Relaxed structures: Cu(001) on LaInO3(001) (orthorhombic perovskite structure)

The metal film is strained to fit the substrate, and the learned potential PET-MAD placed it. DFT then relaxed the substrate's upper half and the film's two nearest planes, with the rest of the film rigid.

The interface (60 Cu, 16 In, 16 La and 48 O atoms), relaxed in r2SCAN+rVV10:
140
Lattice="5.9343 0 0 0 16.4382 0 0 0 28.4241" pbc="T T F"
O 3.783 4.197 5.5
O 3.782 8.13 5.5
O 3.783 12.416 5.5
O 3.782 16.349 5.5
O 0.314 2.054 5.646
O 0.314 10.273 5.646
La 2.694 2.054 6.011
La 2.694 10.273 6.011
La 2.743 6.163 6.271
La 2.743 14.382 6.271
In 5.682 0.082 6.353
In 5.682 4.025 6.353
In 5.682 8.302 6.353
In 5.682 12.244 6.353
O 0.272 6.163 6.522
O 0.272 14.383 6.522
O 1.662 0.404 7.445
O 1.663 3.704 7.445
O 1.662 8.623 7.445
O 1.663 11.923 7.445
O 4.843 0.353 8.255
O 4.843 3.756 8.256
O 4.843 8.572 8.255
O 4.843 11.975 8.256
O 3.23 6.164 8.518
O 3.23 14.383 8.518
In 2.946 0.009 9.167
La 0.292 2.054 9.151
In 2.946 4.099 9.167
In 2.946 8.229 9.167
La 0.292 10.273 9.151
In 2.946 12.318 9.167
La 5.645 6.164 9.259
La 5.645 14.383 9.259
O 2.681 2.054 9.793
O 2.681 10.273 9.793
O 1.177 4.597 10.318
O 1.177 7.732 10.318
O 1.177 12.816 10.318
O 1.177 15.951 10.318
O 4.12 4.611 10.929
O 4.128 7.683 10.916
O 4.156 12.879 10.899
O 4.118 15.951 10.95
O 5.659 2.053 11.481
O 5.636 10.263 11.463
In 5.902 4.113 12.034
La 2.65 6.166 11.961
In 5.885 8.216 12.049
In 5.904 12.324 12.042
La 2.683 14.36 11.996
In 5.925 16.43 12.037
La 3.244 2.037 12.176
La 3.207 10.249 12.194
O 0.236 6.158 12.641
O 0.26 14.381 12.657
O 1.775 11.85 13.143
O 1.782 0.46 13.218
O 1.759 3.635 13.193
O 1.71 8.665 13.239
O 4.606 11.82 13.725
O 4.726 0.455 13.8
O 4.683 3.678 13.788
O 4.62 8.647 13.783
O 3.154 6.154 14.327
O 3.259 14.399 14.346
La 0.34 2.071 14.708
La 0.249 10.304 14.724
La 5.615 6.152 14.873
La 5.709 14.468 14.899
In 2.927 4.147 15.016
In 2.858 8.18 15.076
In 2.936 12.348 15.068
In 2.993 16.434 15.07
O 2.734 2.087 15.492
O 2.548 10.253 15.552
O 0.845 12.571 15.64
O 0.815 4.275 15.925
O 0.71 7.941 15.977
O 0.98 16.302 15.983
Cu 3.286 2.339 17.417
Cu 5.606 3.495 17.486
Cu 2.039 4.581 17.532
Cu 5.59 8.903 17.497
Cu 2.144 10.026 17.505
Cu 0.831 12.277 17.536
Cu 2.017 15.421 17.542
Cu 4.333 0.066 17.566
Cu 0.746 1.152 17.579
Cu 0.946 6.8 17.631
Cu 4.443 11.14 17.575
Cu 3.317 13.299 17.616
Cu 4.31 5.588 17.652
Cu 3.345 7.785 17.652
Cu 5.536 14.396 17.841
Cu 4.994 1.807 19.246
Cu 0.306 10.545 19.246
Cu 2.627 0.733 19.295
Cu 1.422 2.865 19.264
Cu 3.778 3.924 19.288
Cu 0.27 5.086 19.313
Cu 5.061 7.265 19.344
Cu 1.51 8.421 19.34
Cu 3.882 9.482 19.306
Cu 2.614 11.643 19.316
Cu 1.464 13.834 19.345
Cu 2.612 6.161 19.364
Cu 5.013 12.693 19.394
Cu 3.748 14.961 19.365
Cu 0.276 16.056 19.399
Cu 4.422 0.145 21.086
Cu 0.861 1.241 21.086
Cu 3.235 2.337 21.086
Cu 5.609 3.433 21.086
Cu 2.048 4.529 21.086
Cu 4.422 5.625 21.086
Cu 0.861 6.72 21.086
Cu 3.235 7.816 21.086
Cu 5.609 8.912 21.086
Cu 2.048 10.008 21.086
Cu 4.422 11.104 21.086
Cu 0.861 12.2 21.086
Cu 3.235 13.296 21.086
Cu 5.609 14.392 21.086
Cu 2.048 15.488 21.086
Cu 2.642 0.693 22.866
Cu 5.015 1.789 22.866
Cu 1.455 2.885 22.866
Cu 3.829 3.981 22.866
Cu 0.268 5.077 22.866
Cu 2.642 6.173 22.866
Cu 5.015 7.268 22.866
Cu 1.455 8.364 22.866
Cu 3.829 9.46 22.866
Cu 0.268 10.556 22.866
Cu 2.642 11.652 22.866
Cu 5.015 12.748 22.866
Cu 1.455 13.844 22.866
Cu 3.829 14.94 22.866
Cu 0.268 16.035 22.866

The substrate's slab alone (16 In, 16 La and 48 O atoms), relaxed in r2SCAN+rVV10:
80
Lattice="5.9343 0 0 0 16.4382 0 0 0 28.4241" pbc="T T F"
O 3.783 4.197 5.5
O 3.782 8.13 5.5
O 3.783 12.416 5.5
O 3.782 16.349 5.5
O 0.314 2.054 5.646
O 0.314 10.273 5.646
La 2.694 2.054 6.011
La 2.694 10.273 6.011
La 2.743 6.163 6.271
La 2.743 14.382 6.271
In 5.682 0.082 6.353
In 5.682 4.025 6.353
In 5.682 8.302 6.353
In 5.682 12.244 6.353
O 0.272 6.163 6.522
O 0.272 14.383 6.522
O 1.662 0.404 7.445
O 1.663 3.704 7.445
O 1.662 8.623 7.445
O 1.663 11.923 7.445
O 4.843 0.353 8.255
O 4.843 3.756 8.256
O 4.843 8.572 8.255
O 4.843 11.975 8.256
O 3.23 6.164 8.518
O 3.23 14.383 8.518
In 2.946 0.009 9.167
La 0.292 2.054 9.151
In 2.946 4.099 9.167
In 2.946 8.229 9.167
La 0.292 10.273 9.151
In 2.946 12.318 9.167
La 5.645 6.164 9.259
La 5.645 14.383 9.259
O 2.681 2.054 9.793
O 2.681 10.273 9.793
O 1.177 4.597 10.318
O 1.177 7.732 10.318
O 1.177 12.816 10.318
O 1.177 15.951 10.318
O 4.138 4.647 10.927
O 4.139 7.682 10.928
O 4.139 12.865 10.928
O 4.139 15.9 10.927
O 5.633 2.054 11.459
O 5.633 10.273 11.461
La 2.653 6.165 11.974
La 2.653 14.383 11.974
In 5.89 4.119 12.065
In 5.891 8.208 12.067
In 5.891 12.338 12.067
In 5.89 16.427 12.066
La 3.26 2.053 12.153
La 3.26 10.273 12.152
O 0.282 6.163 12.719
O 0.281 14.383 12.719
O 1.809 0.411 13.036
O 1.806 3.692 13.037
O 1.813 8.627 13.032
O 1.813 11.92 13.029
O 4.676 0.455 13.822
O 4.676 3.653 13.823
O 4.679 8.674 13.826
O 4.679 11.872 13.828
O 3.303 6.163 14.597
O 3.305 14.383 14.602
In 2.819 0.023 14.87
La 0.292 2.055 14.924
In 2.819 4.083 14.869
In 2.819 8.242 14.868
La 0.287 10.273 14.934
In 2.821 12.303 14.871
La 5.79 6.163 15.008
La 5.791 14.384 15.009
O 2.731 2.051 15.39
O 2.729 10.271 15.389
O 0.92 4.287 15.752
O 0.918 8.032 15.754
O 0.922 12.508 15.754
O 0.915 16.256 15.751

The substrate's slab alone (16 In, 16 La and 48 O atoms), relaxed in r2SCAN+rVV10:
80
Lattice="5.9343 0 0 0 16.4382 0 0 0 28.4241" pbc="T T F"
O 3.783 4.197 5.5
O 3.782 8.13 5.5
O 3.783 12.416 5.5
O 3.782 16.349 5.5
O 0.314 2.054 5.646
O 0.314 10.273 5.646
La 2.694 2.054 6.011
La 2.694 10.273 6.011
La 2.743 6.163 6.271
La 2.743 14.382 6.271
In 5.682 0.082 6.353
In 5.682 4.025 6.353
In 5.682 8.302 6.353
In 5.682 12.244 6.353
O 0.272 6.163 6.522
O 0.272 14.383 6.522
O 1.662 0.404 7.445
O 1.663 3.704 7.445
O 1.662 8.623 7.445
O 1.663 11.923 7.445
O 4.843 0.353 8.255
O 4.843 3.756 8.256
O 4.843 8.572 8.255
O 4.843 11.975 8.256
O 3.23 6.164 8.518
O 3.23 14.383 8.518
In 2.946 0.009 9.167
La 0.292 2.054 9.151
In 2.946 4.099 9.167
In 2.946 8.229 9.167
La 0.292 10.273 9.151
In 2.946 12.318 9.167
La 5.645 6.164 9.259
La 5.645 14.383 9.259
O 2.681 2.054 9.793
O 2.681 10.273 9.793
O 1.177 4.597 10.318
O 1.177 7.732 10.318
O 1.177 12.816 10.318
O 1.177 15.951 10.318
O 4.158 4.656 10.916
O 4.158 7.67 10.916
O 4.158 12.876 10.916
O 4.158 15.889 10.916
O 5.628 2.054 11.456
O 5.628 10.273 11.456
La 2.671 6.164 11.991
La 2.671 14.383 11.991
In 5.903 0.004 12.081
La 3.247 2.054 12.109
In 5.903 4.105 12.081
In 5.903 8.223 12.081
La 3.247 10.273 12.109
In 5.903 12.324 12.081
O 0.264 6.164 12.749
O 0.264 14.383 12.749
O 1.865 0.358 12.997
O 1.865 3.749 12.997
O 1.865 8.578 12.997
O 1.865 11.969 12.997
O 4.616 0.405 13.796
O 4.616 3.703 13.796
O 4.616 8.624 13.796
O 4.616 11.922 13.796
O 3.231 6.163 14.741
O 3.231 14.383 14.741
In 2.706 0.081 14.898
In 2.706 4.026 14.898
In 2.706 8.3 14.898
In 2.706 12.245 14.898
La 5.704 6.163 14.987
La 5.704 14.382 14.987
La 5.654 2.054 15.23
La 5.654 10.273 15.23
O 3.276 2.054 15.601
O 3.276 10.273 15.601
O 0.805 4.192 15.75
O 0.805 8.134 15.751
O 0.805 12.412 15.75
O 0.805 16.353 15.751

The strained film alone (60 Cu atoms), relaxed in r2SCAN+rVV10:
60
Lattice="5.9343 0 0 0 16.4382 0 0 0 28.4241" pbc="T T F"
Cu 4.372 0.599 18.136
Cu 0.812 1.695 18.136
Cu 3.186 2.79 18.136
Cu 5.559 3.886 18.136
Cu 1.999 4.982 18.136
Cu 4.372 6.078 18.136
Cu 0.812 7.174 18.136
Cu 3.186 8.27 18.136
Cu 5.559 9.366 18.136
Cu 1.999 10.462 18.136
Cu 4.372 11.557 18.136
Cu 0.812 12.653 18.136
Cu 3.186 13.749 18.136
Cu 5.559 14.845 18.136
Cu 1.999 15.941 18.136
Cu 0.219 0.051 19.841
Cu 2.592 1.147 19.841
Cu 4.966 2.243 19.841
Cu 1.405 3.338 19.841
Cu 3.779 4.434 19.841
Cu 0.219 5.53 19.841
Cu 2.592 6.626 19.841
Cu 4.966 7.722 19.841
Cu 1.405 8.818 19.841
Cu 3.779 9.914 19.841
Cu 0.219 11.009 19.841
Cu 2.592 12.105 19.841
Cu 4.966 13.201 19.841
Cu 1.405 14.297 19.841
Cu 3.779 15.393 19.841
Cu 4.373 0.599 21.604
Cu 0.813 1.695 21.604
Cu 3.186 2.791 21.604
Cu 5.56 3.887 21.604
Cu 2 4.983 21.604
Cu 4.373 6.079 21.604
Cu 0.813 7.175 21.604
Cu 3.186 8.27 21.604
Cu 5.56 9.366 21.604
Cu 2 10.462 21.604
Cu 4.373 11.558 21.604
Cu 0.813 12.654 21.604
Cu 3.186 13.75 21.604
Cu 5.56 14.846 21.604
Cu 2 15.941 21.604
Cu 0.219 0.051 23.384
Cu 2.593 1.147 23.384
Cu 4.967 2.243 23.384
Cu 1.406 3.339 23.384
Cu 3.78 4.435 23.384
Cu 0.219 5.531 23.384
Cu 2.593 6.627 23.384
Cu 4.967 7.722 23.384
Cu 1.406 8.818 23.384
Cu 3.78 9.914 23.384
Cu 0.219 11.01 23.384
Cu 2.593 12.106 23.384
Cu 4.967 13.202 23.384
Cu 1.406 14.298 23.384
Cu 3.78 15.394 23.384
